Relaxed surfaces of Sc3GeB (Pm-3m)

Miller indices refer to the conventional cell with roughly a = 4.6 Å. A slab's termination, or an adsorbate's site, needn't be the most stable one. Unless it was free, the lattice is the bulk crystal's, which may come from another functional.

A (100) slab (3 B, 3 Ge and 9 Sc atoms), relaxed in r2SCAN with the first 5 atoms held:
15
Lattice="4.563 0 0 0 4.563 0 0 0 26.3074" pbc="T T F"
Ge 0 0 12.013
Sc 2.281 2.281 12.013
Sc 2.281 0 14.294
Sc 0 2.281 14.294
B 2.281 2.281 14.294
Sc 2.281 2.281 7.449
Ge 0 0 7.833
Sc 2.281 0 9.694
Sc 0 2.281 9.694
B 2.281 2.281 9.705
Sc 2.281 2.281 16.579
Ge 0 0 16.655
Sc 2.281 0 18.717
Sc 0 2.281 18.717
B 2.281 2.281 18.911

A (110) slab (5 B, 5 Ge and 15 Sc atoms), relaxed in r2SCAN with the first 13 atoms held:
25
Lattice="4.563 0 0 0 6.453 0 0 0 31.0325" pbc="T T F"
Ge 0 0 12.29
Sc 0 3.227 12.29
B 2.281 3.227 12.29
Sc 2.281 1.613 13.903
Sc 2.281 4.84 13.903
Sc 0 0 15.516
B 2.281 0 15.516
Ge 0 3.227 15.516
Sc 2.281 1.613 17.129
Sc 2.281 4.84 17.129
Ge 0 0 18.743
Sc 0 3.227 18.743
B 2.281 3.227 18.743
Sc 2.281 2.219 7.981
B 2.281 0.163 8.872
Sc 0 6.44 9.062
Ge 0 3.093 9.355
Sc 2.281 4.667 10.464
Sc 2.281 1.402 10.833
Sc 2.281 1.402 20.2
Sc 2.281 4.667 20.568
Ge 0 3.093 21.678
Sc 0 6.44 21.971
B 2.281 0.163 22.16
Sc 2.281 2.219 23.052

A (210) slab (6 B, 6 Ge and 18 Sc atoms), relaxed in r2SCAN with the first 10 atoms held:
30
Lattice="4.563 0 0 0 10.2031 0 0 0 26.1234" pbc="T T F"
Sc 2.281 3.061 11.531
Ge 0 8.162 11.531
Sc 0 1.02 12.552
B 2.281 1.02 12.552
Sc 2.281 6.122 12.552
Ge 0 4.081 13.572
Sc 2.281 9.183 13.572
Sc 2.281 2.041 14.592
Sc 0 7.142 14.592
B 2.281 7.142 14.592
Sc 2.281 1.271 7.942
Ge 0 6.15 7.975
Sc 2.281 4.416 8.35
Sc 0 9.033 8.421
B 2.281 9.389 8.382
Sc 2.281 7.143 9.358
Ge 0 2.011 9.597
Sc 0 5.095 10.539
B 2.281 5.098 10.522
Sc 2.281 10.036 10.572
Sc 2.281 5.034 15.446
Ge 0 0.081 15.613
Sc 0 3.139 16.531
Sc 2.281 7.906 16.765
B 2.281 3.097 16.931
Ge 0 6.044 17.317
Sc 2.281 0.783 17.51
Sc 2.281 4.827 18.4
Sc 0 8.708 18.732
B 2.281 9.109 18.728

A (310) slab (16 B, 16 Ge and 48 Sc atoms), relaxed in r2SCAN with the first 24 atoms held:
80
Lattice="9.1259 0 0 0 14.4293 0 0 0 26.4435" pbc="T T F"
Sc 2.281 6.493 11.779
Sc 6.844 6.493 11.779
Sc 2.281 13.708 11.779
Sc 6.844 13.708 11.779
Sc 0 4.329 12.5
B 2.281 4.329 12.5
Sc 4.563 4.329 12.5
B 6.844 4.329 12.5
Ge 0 11.543 12.5
Ge 4.563 11.543 12.5
Sc 2.281 2.164 13.222
Sc 6.844 2.164 13.222
Sc 2.281 9.379 13.222
Sc 6.844 9.379 13.222
Sc 0 0 13.943
B 2.281 0 13.943
Sc 4.563 0 13.943
B 6.844 0 13.943
Ge 0 7.215 13.943
Ge 4.563 7.215 13.943
Sc 2.281 5.05 14.665
Sc 6.844 5.05 14.665
Sc 2.281 12.265 14.665
Sc 6.844 12.265 14.665
Sc 2.281 11.493 7.639
Sc 2.281 5.298 7.912
B 2.281 3.081 8.059
B 6.844 2.847 8.159
Sc 4.625 3.219 8.249
Sc 9.064 3.219 8.249
Ge 0.144 10.091 8.612
Ge 4.419 10.091 8.612
Sc 6.844 7.825 8.904
Sc 2.281 8.244 8.896
Sc 2.281 0.867 9.026
Sc 6.844 0.882 9.164
B 2.281 13.013 9.371
B 6.844 13.071 9.595
Sc 4.582 12.849 9.663
Sc 9.107 12.849 9.663
Ge 0.105 5.775 9.775
Ge 4.458 5.775 9.775
Sc 6.844 10.774 10.057
Sc 6.844 3.874 10.202
Sc 2.281 3.573 10.385
Sc 2.281 10.862 10.543
Ge 0.054 1.464 11.02
Ge 4.509 1.464 11.02
B 6.844 8.618 10.977
Sc 0 8.645 11.065
Sc 4.563 8.645 11.065
B 2.281 8.655 11.107
B 6.844 10.104 15.337
Ge 4.617 2.865 15.423
Ge 9.072 2.865 15.423
Sc 0 10.113 15.378
Sc 4.563 10.113 15.378
B 2.281 10.14 15.467
Sc 6.844 7.896 15.9
Sc 6.844 0.756 16.059
Sc 2.281 0.454 16.242
Sc 2.281 7.984 16.386
Ge 4.668 12.983 16.669
Ge 9.021 12.983 16.669
B 2.281 5.687 16.848
Sc 0.019 5.909 16.78
Sc 4.544 5.909 16.78
B 6.844 5.746 17.073
Sc 2.281 3.447 17.28
Sc 6.844 3.462 17.417
Sc 6.844 10.514 17.548
Sc 2.281 10.933 17.539
Ge 4.707 8.668 17.832
Ge 8.982 8.668 17.832
Sc 0.062 1.11 18.194
Sc 4.501 1.11 18.194
B 2.281 1.482 18.284
B 6.844 1.248 18.384
Sc 6.844 13.46 18.531
Sc 6.844 7.265 18.805
